Relaxed structures: R-3m Bi2Te2S(0001) on Cmcm Ta3N5(001)

5 cells of Bi2Te2S(0001) on 4 of Ta3N5(001), with [10-10] along [310]; the film is strained by +5.0% and −3.8% in the plane and −0.6% along its normal. The learned potential PET-MAD placed the film on the substrate, for up to three pairs of terminations. DFT then relaxed up to 6 Å on each side of the interface, with the rest of the substrate held and the rest of the film rigid, and the same atoms of each slab alone.

The interface (30 Bi, 100 N, 15 S, 60 Ta and 30 Te atoms), relaxed in r2SCAN+rVV10:
235
Lattice="5.811 5.1202 0 -3.874 10.2404 0 0 0 69.12" pbc="T T F"
N 1.934 2.02 7.417
N -0.003 7.14 7.417
N 3.871 7.14 7.417
N 1.934 12.26 7.417
Ta -0.003 1.461 7.682
Ta -1.94 6.581 7.682
Ta 1.934 6.581 7.682
Ta -0.003 11.702 7.682
N 1.935 4.817 8.139
N -0.002 9.937 8.139
N 3.872 9.937 8.139
N 1.935 15.057 8.139
Ta 1.936 3.241 9.242
Ta -0.001 8.361 9.242
Ta 3.873 8.361 9.242
Ta 1.936 13.481 9.242
N -0.001 2.507 9.352
N -1.938 7.627 9.352
N 1.936 7.627 9.352
N -0.001 12.748 9.352
N 1.939 4.658 10.75
N 0.002 9.778 10.75
N 3.876 9.778 10.75
N 1.939 14.898 10.75
N 1.937 1.987 11.153
N -0.001 7.107 11.153
N 3.874 7.107 11.153
N 1.937 12.227 11.153
Ta 0.002 1.381 11.351
Ta -1.935 6.501 11.351
Ta 1.94 6.501 11.351
Ta 0.003 11.621 11.351
Ta 1.937 3.752 12.564
Ta 0 8.872 12.564
Ta 3.874 8.872 12.564
Ta 1.937 13.992 12.564
N 0 3.158 12.704
N -1.937 8.278 12.704
N 1.937 8.278 12.704
N 0 13.398 12.704
N 0 0.482 13.171
N -1.937 5.602 13.171
N 1.937 5.602 13.171
N 0 10.722 13.171
Ta 0 2.016 14.515
N 1.937 2.694 14.515
Ta -1.937 7.137 14.515
Ta 1.937 7.137 14.515
N 0 7.814 14.515
N 3.874 7.814 14.515
Ta 0 12.257 14.515
N 1.937 12.934 14.515
N 0 0.482 15.859
N -1.937 5.602 15.859
N 1.937 5.602 15.859
N 0 10.722 15.859
N 0 3.158 16.326
N -1.937 8.278 16.326
N 1.937 8.278 16.326
N 0 13.398 16.326
Ta 1.937 3.752 16.466
Ta 0 8.872 16.466
Ta 3.874 8.872 16.466
Ta 1.937 13.992 16.466
Ta 0 1.369 17.7
Ta -1.937 6.489 17.7
Ta 1.937 6.489 17.7
Ta 0 11.609 17.7
N 1.937 1.963 17.84
N 0 7.083 17.84
N 3.874 7.083 17.84
N 1.937 12.203 17.84
N 1.937 4.639 18.307
N 0 9.759 18.307
N 3.874 9.759 18.307
N 1.937 14.879 18.307
N 0 2.426 19.651
Ta 1.937 3.104 19.651
N -1.937 7.547 19.651
N 1.937 7.547 19.651
Ta 0 8.224 19.651
Ta 3.874 8.224 19.651
N 0 12.667 19.651
Ta 1.937 13.344 19.651
N 1.937 4.639 20.995
N 0 9.759 20.995
N 3.874 9.759 20.995
N 1.937 14.879 20.995
N 1.937 1.963 21.462
N 0 7.083 21.462
N 3.874 7.083 21.462
N 1.937 12.203 21.462
Ta 0 1.369 21.602
Ta -1.937 6.489 21.602
Ta 1.937 6.489 21.602
Ta 0 11.609 21.602
Ta 1.937 3.752 22.836
Ta 0 8.872 22.836
Ta 3.874 8.872 22.836
Ta 1.937 13.992 22.836
N 0 3.158 22.976
N -1.937 8.278 22.976
N 1.937 8.278 22.976
N 0 13.398 22.976
N 0 0.482 23.443
N -1.937 5.602 23.443
N 1.937 5.602 23.443
N 0 10.722 23.443
Ta 0 2.016 24.787
N 1.937 2.694 24.787
Ta -1.937 7.137 24.787
Ta 1.937 7.137 24.787
N 0 7.814 24.787
N 3.874 7.814 24.787
Ta 0 12.257 24.787
N 1.937 12.934 24.787
N 0 0.482 26.131
N -1.937 5.602 26.131
N 1.937 5.602 26.131
N 0 10.722 26.131
N 0 3.158 26.599
N -1.937 8.278 26.599
N 1.937 8.278 26.599
N 0 13.398 26.599
Ta 1.937 3.752 26.738
Ta 0 8.872 26.738
Ta 3.874 8.872 26.738
Ta 1.937 13.992 26.738
Ta 0.006 1.389 27.94
Ta -1.945 6.509 27.945
Ta 1.938 6.512 27.942
Ta -0.002 11.625 27.943
N 1.938 1.981 28.142
N -0.002 7.095 28.143
N 3.877 7.099 28.144
N 1.933 12.22 28.141
N -0.007 9.771 28.547
N 1.941 4.658 28.561
N 3.876 9.774 28.556
N 1.932 14.898 28.557
N 0.011 2.481 29.947
N -1.95 7.604 29.943
N 1.936 7.591 29.942
N 0.002 12.733 29.947
Ta 1.953 3.249 30.032
Ta -0.011 8.325 30.014
Ta 3.869 8.336 30.019
Ta 1.941 13.482 30.033
N 0.019 9.889 31.161
N 3.865 9.876 31.207
N 1.952 15.015 31.229
N 1.93 4.758 31.257
Ta 0.009 1.45 31.629
Ta -1.944 6.528 31.643
Ta 1.93 6.551 31.642
Ta 0.008 11.654 31.627
N 1.954 1.985 31.812
N -0.015 7.109 31.794
N 3.882 7.099 31.791
N 1.925 12.238 31.82
Te 0.506 3.069 34.348
Te 0.93 14.286 34.308
Te -0.579 10.218 34.414
Te -2.151 6.156 34.591
Te 2.08 7.203 34.559
Bi -2.998 10.865 36.095
Bi 2.55 4.713 36.172
Bi 4.105 8.809 36.237
Bi 1.192 11.919 36.221
Bi -0.272 7.812 36.32
S 0.051 5.394 37.923
S 4.269 6.328 37.887
S -1.148 12.527 37.912
S -2.683 8.47 37.962
S 1.561 9.47 37.981
Bi 0.377 2.935 39.663
Bi 1.927 7.031 39.663
Bi -0.785 10.103 39.663
Bi 3.476 11.127 39.663
Bi 0.765 14.199 39.663
Te 2.26 4.594 41.425
Te -0.451 7.666 41.425
Te 3.81 8.69 41.425
Te -3.163 10.738 41.425
Te 1.098 11.762 41.425
Te 0.049 5.379 44.591
Te 4.31 6.403 44.591
Te -2.663 8.451 44.591
Te 1.598 9.475 44.591
Te -1.114 12.547 44.591
Bi 0.387 2.941 46.35
Bi 1.937 7.037 46.35
Bi -0.775 10.11 46.35
Bi 3.487 11.134 46.35
Bi 0.775 14.206 46.35
S 2.32 4.645 48.07
S -0.392 7.717 48.07
S 3.87 8.741 48.07
S -3.104 10.789 48.07
S 1.158 11.813 48.07
Bi -0.01 5.324 49.794
Bi 4.251 6.348 49.794
Bi -2.722 8.396 49.794
Bi 1.539 9.42 49.794
Bi -1.172 12.492 49.794
Te 0.323 2.887 51.557
Te 1.873 6.984 51.557
Te -0.839 10.056 51.557
Te 3.423 11.08 51.557
Te 0.711 14.152 51.557
Te 2.373 4.696 54.722
Te -0.339 7.768 54.722
Te 3.923 8.792 54.722
Te -3.051 10.84 54.722
Te 1.211 11.864 54.722
Bi 0 5.331 56.482
Bi 4.262 6.355 56.482
Bi -2.712 8.403 56.482
Bi 1.55 9.427 56.482
Bi -1.162 12.499 56.482
S 0.325 2.887 58.196
S 1.874 6.983 58.196
S -0.837 10.056 58.196
S 3.424 11.08 58.196
S 0.712 14.152 58.196
Bi 2.23 4.571 59.935
Bi -0.482 7.643 59.935
Bi 3.78 8.667 59.935
Bi -3.194 10.715 59.935
Bi 1.068 11.739 59.935
Te -0.156 5.196 61.695
Te 4.105 6.22 61.695
Te -2.868 8.268 61.695
Te 1.393 9.292 61.695
Te -1.319 12.364 61.695

The strained slab of R-3m Bi2Te2S(0001) alone (30 Bi, 15 S and 30 Te atoms), relaxed in r2SCAN+rVV10:
75
Lattice="5.811 5.1202 0 -3.874 10.2404 0 0 0 40.32" pbc="T T F"
Te 0.516 3.076 6.542
Te -2.193 6.146 6.541
Te 2.068 7.173 6.54
Te -0.646 10.244 6.54
Te 0.906 14.343 6.541
Bi 2.388 4.723 8.297
Bi -0.322 7.798 8.295
Bi 3.938 8.821 8.297
Bi -3.035 10.871 8.297
Bi 1.224 11.893 8.296
S 0.031 5.377 10.03
S 4.291 6.398 10.031
S -2.681 8.446 10.029
S 1.581 9.471 10.032
S -1.132 12.543 10.034
Bi 0.36 2.931 11.748
Bi 1.91 7.027 11.748
Bi -0.802 10.099 11.748
Bi 3.459 11.124 11.748
Bi 0.747 14.196 11.748
Te 2.243 4.591 13.511
Te -0.469 7.663 13.511
Te 3.793 8.687 13.511
Te -3.181 10.735 13.511
Te 1.081 11.759 13.511
Te 0.031 5.375 16.676
Te 4.293 6.399 16.676
Te -2.68 8.448 16.676
Te 1.581 9.472 16.676
Te -1.131 12.544 16.676
Bi 0.37 2.938 18.436
Bi 1.92 7.034 18.436
Bi -0.792 10.106 18.436
Bi 3.47 11.13 18.436
Bi 0.758 14.202 18.436
S 2.303 4.641 20.155
S -0.409 7.713 20.155
S 3.852 8.737 20.155
S -3.121 10.785 20.155
S 1.141 11.809 20.155
Bi -0.027 5.321 21.88
Bi 4.234 6.345 21.88
Bi -2.739 8.393 21.88
Bi 1.522 9.417 21.88
Bi -1.19 12.489 21.88
Te 0.306 2.884 23.642
Te 1.856 6.98 23.642
Te -0.856 10.052 23.642
Te 3.405 11.076 23.642
Te 0.693 14.148 23.642
Te 2.356 4.693 26.807
Te -0.356 7.765 26.807
Te 3.906 8.789 26.807
Te -3.068 10.837 26.807
Te 1.194 11.861 26.807
Bi -0.017 5.327 28.567
Bi 4.244 6.351 28.567
Bi -2.729 8.399 28.567
Bi 1.533 9.423 28.567
Bi -1.179 12.496 28.567
S 0.308 2.884 30.281
S 1.857 6.98 30.281
S -0.855 10.052 30.281
S 3.407 11.076 30.281
S 0.695 14.148 30.281
Bi 2.213 4.567 32.021
Bi -0.499 7.639 32.021
Bi 3.762 8.663 32.021
Bi -3.211 10.711 32.021
Bi 1.051 11.736 32.021
Te -0.174 5.192 33.78
Te 4.088 6.216 33.78
Te -2.886 8.264 33.78
Te 1.376 9.288 33.78
Te -1.336 12.36 33.78
